Relaxed crystal structures

LiTiB3 (R-3m), relaxed in r2SCAN:
{"group": "R-3m", "cell": {"a": 3.029, "c": 36.935}, "sites": [["Ti", "6c", 0, 0, 0.0436], ["Li", "6c", 0, 0, 0.1256], ["B", "6c", 0, 0, 0.2471], ["B", "6c", 0, 0, 0.3333], ["B", "6c", 0, 0, 0.4196]]}

NaLi3Ti4B12 (R-3m), relaxed in r2SCAN:
{"group": "R-3m", "cell": {"a": 6.066, "c": 39.296}, "sites": [["Na", "6c", 0, 0, 0.1348], ["Li", "18h", 0.4991, 0.5009, 0.1175], ["Ti", "6c", 0, 0, 0.041], ["Ti", "18h", 0.5, 0.5, 0.0409], ["B", "6c", 0, 0, 0.3333], ["B", "6c", 0, 0, 0.2523], ["B", "6c", 0, 0, 0.4142], ["B", "18h", 0.1666, 0.8334, 0], ["B", "18h", 0.1664, 0.8336, 0.081], ["B", "18h", 0.1663, 0.8337, 0.919]]}

KLi6Ti8B24 (P6/mmm), relaxed in r2SCAN:
{"group": "P6/mmm", "cell": {"a": 6.069, "c": 12.31}, "sites": [["K", "1b", 0, 0, 0.5], ["Li", "6i", 0.5, 0, 0.3706], ["Ti", "2e", 0, 0, 0.131], ["Ti", "6i", 0.5, 0, 0.1305], ["B", "6l", 0.1666, 0.3332, 0], ["B", "2c", "1/3", "2/3", 0], ["B", "12o", 0.1658, 0.3316, 0.2584], ["B", "4h", "1/3", "2/3", 0.258]]}

CsLi6Ti12B32 (P6/mmm), relaxed in r2SCAN:
{"group": "P6/mmm", "cell": {"a": 6.063, "c": 16.156}, "sites": [["Cs", "1b", 0, 0, 0.5], ["Li", "6i", 0.5, 0, 0.3828], ["Ti", "1a", 0, 0, 0], ["Ti", "3f", 0.5, 0, 0], ["Ti", "2e", 0, 0, 0.1995], ["Ti", "6i", 0.5, 0, 0.1988], ["B", "12o", 0.1666, 0.3332, 0.0996], ["B", "4h", "1/3", "2/3", 0.0996], ["B", "12o", 0.1658, 0.3316, 0.2966], ["B", "4h", "1/3", "2/3", 0.2969]]}
